Relaxed structures from a DFT study of Cu (Fm-3m); in hydrostatic tension

They can include metastable forms, forms that only their symmetry keeps from distorting, and reference structures, such as a clean host or a free molecule. Many lattices were held, and may come from another functional.

The crystal (Cu), relaxed in r2SCAN with its hydrostatic tensile strain held at 0.8%:
{"group": "Fm-3m", "cell": {"a": 3.602}, "sites": [["Cu", "4a", 0, 0, 0]]}

The crystal (Cu), relaxed in r2SCAN with its hydrostatic tensile strain held at 2%:
{"group": "Fm-3m", "cell": {"a": 3.645}, "sites": [["Cu", "4a", 0, 0, 0]]}

The crystal (Cu), relaxed in r2SCAN with its hydrostatic tensile strain held at 4%:
{"group": "Fm-3m", "cell": {"a": 3.716}, "sites": [["Cu", "4a", 0, 0, 0]]}

The crystal (Cu), relaxed in r2SCAN with its hydrostatic tensile strain held at 6%:
{"group": "Fm-3m", "cell": {"a": 3.788}, "sites": [["Cu", "4a", 0, 0, 0]]}

The crystal (Cu), relaxed in r2SCAN with its hydrostatic tensile strain held at 8%:
{"group": "Fm-3m", "cell": {"a": 3.859}, "sites": [["Cu", "4a", 0, 0, 0]]}

The crystal (Cu), relaxed in r2SCAN with its hydrostatic tensile strain held at 10%:
{"group": "Fm-3m", "cell": {"a": 3.931}, "sites": [["Cu", "4a", 0, 0, 0]]}

The crystal (Cu), relaxed in r2SCAN with its hydrostatic tensile strain held at 12%:
{"group": "Fm-3m", "cell": {"a": 4.002}, "sites": [["Cu", "4a", 0, 0, 0]]}

The crystal (Cu), relaxed in r2SCAN with its hydrostatic tensile strain held at 14%:
{"group": "Fm-3m", "cell": {"a": 4.074}, "sites": [["Cu", "4a", 0, 0, 0]]}

The crystal (Cu), relaxed in r2SCAN with its hydrostatic tensile strain held at 16%:
{"group": "Fm-3m", "cell": {"a": 4.145}, "sites": [["Cu", "4a", 0, 0, 0]]}

The crystal (Cu), relaxed in r2SCAN with its hydrostatic tensile strain held at 18%:
{"group": "Fm-3m", "cell": {"a": 4.217}, "sites": [["Cu", "4a", 0, 0, 0]]}

The crystal (Cu), relaxed in PBEsol with its hydrostatic tensile strain held at 0.8%:
{"group": "Fm-3m", "cell": {"a": 3.592}, "sites": [["Cu", "4a", 0, 0, 0]]}

The crystal (Cu), relaxed in PBEsol with its hydrostatic tensile strain held at 2%:
{"group": "Fm-3m", "cell": {"a": 3.634}, "sites": [["Cu", "4a", 0, 0, 0]]}

The crystal (Cu), relaxed in PBEsol with its hydrostatic tensile strain held at 4%:
{"group": "Fm-3m", "cell": {"a": 3.706}, "sites": [["Cu", "4a", 0, 0, 0]]}

The crystal (Cu), relaxed in PBEsol with its hydrostatic tensile strain held at 6%:
{"group": "Fm-3m", "cell": {"a": 3.777}, "sites": [["Cu", "4a", 0, 0, 0]]}

The crystal (Cu), relaxed in PBEsol with its hydrostatic tensile strain held at 8%:
{"group": "Fm-3m", "cell": {"a": 3.848}, "sites": [["Cu", "4a", 0, 0, 0]]}

The crystal (Cu), relaxed in PBEsol with its hydrostatic tensile strain held at 10%:
{"group": "Fm-3m", "cell": {"a": 3.919}, "sites": [["Cu", "4a", 0, 0, 0]]}

The crystal (Cu), relaxed in PBEsol with its hydrostatic tensile strain held at 12%:
{"group": "Fm-3m", "cell": {"a": 3.991}, "sites": [["Cu", "4a", 0, 0, 0]]}

The crystal (Cu), relaxed in PBEsol with its hydrostatic tensile strain held at 14%:
{"group": "Fm-3m", "cell": {"a": 4.062}, "sites": [["Cu", "4a", 0, 0, 0]]}

The crystal (Cu), relaxed in PBEsol with its hydrostatic tensile strain held at 16%:
{"group": "Fm-3m", "cell": {"a": 4.133}, "sites": [["Cu", "4a", 0, 0, 0]]}

The crystal (Cu), relaxed in PBEsol with its hydrostatic tensile strain held at 18%:
{"group": "Fm-3m", "cell": {"a": 4.205}, "sites": [["Cu", "4a", 0, 0, 0]]}

The crystal (Cu), relaxed in RPBE with its hydrostatic tensile strain held at 0.8%:
{"group": "Fm-3m", "cell": {"a": 3.702}, "sites": [["Cu", "4a", 0, 0, 0]]}

The crystal (Cu), relaxed in RPBE with its hydrostatic tensile strain held at 2%:
{"group": "Fm-3m", "cell": {"a": 3.746}, "sites": [["Cu", "4a", 0, 0, 0]]}

The crystal (Cu), relaxed in RPBE with its hydrostatic tensile strain held at 4%:
{"group": "Fm-3m", "cell": {"a": 3.82}, "sites": [["Cu", "4a", 0, 0, 0]]}

The crystal (Cu), relaxed in RPBE with its hydrostatic tensile strain held at 6%:
{"group": "Fm-3m", "cell": {"a": 3.893}, "sites": [["Cu", "4a", 0, 0, 0]]}

The crystal (Cu), relaxed in RPBE with its hydrostatic tensile strain held at 8%:
{"group": "Fm-3m", "cell": {"a": 3.967}, "sites": [["Cu", "4a", 0, 0, 0]]}

The crystal (Cu), relaxed in RPBE with its hydrostatic tensile strain held at 10%:
{"group": "Fm-3m", "cell": {"a": 4.04}, "sites": [["Cu", "4a", 0, 0, 0]]}

The crystal (Cu), relaxed in RPBE with its hydrostatic tensile strain held at 12%:
{"group": "Fm-3m", "cell": {"a": 4.114}, "sites": [["Cu", "4a", 0, 0, 0]]}

The crystal (Cu), relaxed in RPBE with its hydrostatic tensile strain held at 14%:
{"group": "Fm-3m", "cell": {"a": 4.187}, "sites": [["Cu", "4a", 0, 0, 0]]}

The crystal (Cu), relaxed in RPBE with its hydrostatic tensile strain held at 16%:
{"group": "Fm-3m", "cell": {"a": 4.261}, "sites": [["Cu", "4a", 0, 0, 0]]}

The crystal (Cu), relaxed in RPBE with its hydrostatic tensile strain held at 18%:
{"group": "Fm-3m", "cell": {"a": 4.334}, "sites": [["Cu", "4a", 0, 0, 0]]}
